Relaxed crystal structures

K3NaSn3Se8 (P4/nbm), relaxed in r2SCAN+rVV10:
{"group": "P4/nbm", "origin": 2, "cell": {"a": 8.1, "c": 13.712}, "sites": [["K", "2a", 0.25, 0.25, 0], ["K", "4g", 0.25, 0.25, 0.2743], ["Na", "2c", 0.75, 0.25, 0], ["Sn", "2d", 0.75, 0.25, 0.5], ["Sn", "4h", 0.75, 0.25, 0.2445], ["Se", "8m", 0.0671, 0.9329, 0.145], ["Se", "8m", 0.0837, 0.9163, 0.6232]]}

Sn2P2S6 (P21/c), relaxed in r2SCAN+rVV10:
{"group": "P2_1/c", "cell": {"a": 6.535, "b": 7.466, "c": 11.36, "beta": 123.98}, "sites": [["Sn", "4e", 0.2397, 0.1384, 0.2819], ["P", "4e", 0.1259, 0.6085, 0.0696], ["S", "4e", 0.0977, 0.1958, 0.9411], ["S", "4e", 0.2949, 0.6909, 0.9723], ["S", "4e", 0.3639, -0.0014, 0.7634]]}

BaCu2SnSe4 (Ama2), relaxed in r2SCAN+rVV10:
{"group": "Ama2", "cell": {"a": 11.031, "b": 11.232, "c": 6.745}, "sites": [["Ba", "4a", 0, 0, 0], ["Cu", "8c", 0.1297, 0.2201, 0.404], ["Sn", "4b", 0.25, 0.3514, 0.9044], ["Se", "4b", 0.25, 0.062, 0.253], ["Se", "4b", 0.25, 0.3901, 0.2763], ["Se", "8c", 0.0693, 0.2443, 0.7461]]}

Tb3CuSnSe7 (P63), relaxed in r2SCAN+rVV10:
{"group": "P6_3", "cell": {"a": 10.177, "c": 6.417}, "sites": [["Tb", "6c", 0.1526, 0.3582, 0], ["Cu", "2a", 0, 0, 0.4037], ["Sn", "2b", "1/3", "2/3", 0.5718], ["Se", "2b", "1/3", "2/3", 0.1808], ["Se", "6c", 0.0784, 0.5585, 0.7507], ["Se", "6c", 0.1165, 0.2636, 0.4309]]}
